Relaxed surfaces of C3Zr4Au2 (R-3m)

Miller indices refer to the conventional cell with roughly a = 3.4 Å, c = 43.1 Å. A slab's termination, or an adsorbate's site, needn't be the most stable one. Unless it was free, the lattice is the bulk crystal's, which may come from another functional.

A (0001) slab (2 Au, 3 C and 4 Zr atoms), relaxed in r2SCAN:
9
Lattice="3.3663 0 0 -1.6832 2.9153 0 0 0 27.1549" pbc="T T F"
Au 0 0 7.545
Zr 0 1.944 9.655
C 1.683 0.972 10.793
Zr 0 0 12.281
C 0 1.944 13.577
Zr 1.683 0.972 14.874
C 0 0 16.362
Zr 0 1.944 17.5
Au 1.683 0.972 19.61

A (0001) slab with F added as an adsorbate (8 Au, 12 C, 1 F and 16 Zr atoms), relaxed in r2SCAN with the first 20 atoms held:
37
Lattice="6.7327 0 0 -3.3663 5.8307 0 0 0 27.1549" pbc="T T F"
Au 0 0 6.295
Au 3.366 0 6.295
Au -1.683 2.915 6.295
Au 1.683 2.915 6.295
Zr 0 1.944 8.405
Zr 3.366 1.944 8.405
Zr -1.683 4.859 8.405
Zr 1.683 4.859 8.405
C 1.683 0.972 9.543
C 5.05 0.972 9.543
C 0 3.887 9.543
C 3.366 3.887 9.543
Zr 0 0 11.031
Zr 3.366 0 11.031
Zr -1.683 2.915 11.031
Zr 1.683 2.915 11.031
C 0 1.944 12.327
C 3.366 1.944 12.327
C -1.683 4.859 12.327
C 1.683 4.859 12.327
Zr 1.679 0.974 13.628
Zr 5.054 0.974 13.628
Zr 0 3.882 13.628
Zr 3.367 3.887 13.619
C 0.001 0.001 15.113
C 3.367 0 15.1
C -1.682 2.916 15.113
C 1.684 2.916 15.113
Zr 3.367 1.946 16.244
Zr -1.684 4.858 16.244
Zr 1.686 4.858 16.244
Zr 0.001 1.944 16.325
Au 1.762 0.928 18.35
Au 4.973 0.928 18.349
Au 3.367 3.887 18.342
Au 0.001 3.977 18.35
F 3.367 0 19.901

A (0001) slab with F added as an adsorbate (8 Au, 12 C, 1 F and 16 Zr atoms), relaxed in r2SCAN with the first 20 atoms held:
37
Lattice="6.7327 0 0 -3.3663 5.8307 0 0 0 27.1549" pbc="T T F"
Au 0 0 6.295
Au 3.366 0 6.295
Au -1.683 2.915 6.295
Au 1.683 2.915 6.295
Zr 0 1.944 8.405
Zr 3.366 1.944 8.405
Zr -1.683 4.859 8.405
Zr 1.683 4.859 8.405
C 1.683 0.972 9.543
C 5.05 0.972 9.543
C 0 3.887 9.543
C 3.366 3.887 9.543
Zr 0 0 11.031
Zr 3.366 0 11.031
Zr -1.683 2.915 11.031
Zr 1.683 2.915 11.031
C 0 1.944 12.327
C 3.366 1.944 12.327
C -1.683 4.859 12.327
C 1.683 4.859 12.327
Zr 1.686 0.97 13.621
Zr 5.046 0.97 13.621
Zr 0 3.891 13.621
Zr 3.366 3.887 13.637
C 3.366 0 15.111
C 1.69 2.92 15.111
C 5.042 2.92 15.111
C 3.366 5.822 15.111
Zr 0 1.944 16.207
Zr 3.366 1.923 16.28
Zr -1.666 4.869 16.28
Zr 1.666 4.869 16.28
Au 1.578 1.033 18.343
Au 5.155 1.033 18.343
Au 0 3.765 18.343
Au 3.366 3.887 18.364
F 0 1.944 19.955

A (0001) slab with F added as an adsorbate (8 Au, 12 C, 1 F and 16 Zr atoms), relaxed in r2SCAN with the first 20 atoms held:
37
Lattice="6.7327 0 0 -3.3663 5.8307 0 0 0 27.1549" pbc="T T F"
Au 0 0 6.295
Au 3.366 0 6.295
Au -1.683 2.915 6.295
Au 1.683 2.915 6.295
Zr 0 1.944 8.405
Zr 3.366 1.944 8.405
Zr -1.683 4.859 8.405
Zr 1.683 4.859 8.405
C 1.683 0.972 9.543
C 5.05 0.972 9.543
C 0 3.887 9.543
C 3.366 3.887 9.543
Zr 0 0 11.031
Zr 3.366 0 11.031
Zr -1.683 2.915 11.031
Zr 1.683 2.915 11.031
C 0 1.944 12.327
C 3.366 1.944 12.327
C -1.683 4.859 12.327
C 1.683 4.859 12.327
Zr 1.683 0.972 13.618
Zr 5.05 0.974 13.628
Zr -0.002 3.886 13.628
Zr 3.368 3.886 13.628
C -1.683 2.915 15.12
C 1.683 2.919 15.106
C 0.003 5.829 15.106
C 3.363 5.829 15.106
Zr 0.021 1.931 16.268
Zr 3.345 1.931 16.268
Zr -1.683 4.883 16.268
Zr 1.683 4.859 16.25
Au 1.683 0.972 18.351
Au 5.05 0.967 18.355
Au 0.004 3.889 18.355
Au 3.362 3.889 18.355
F 1.683 0.972 20.388
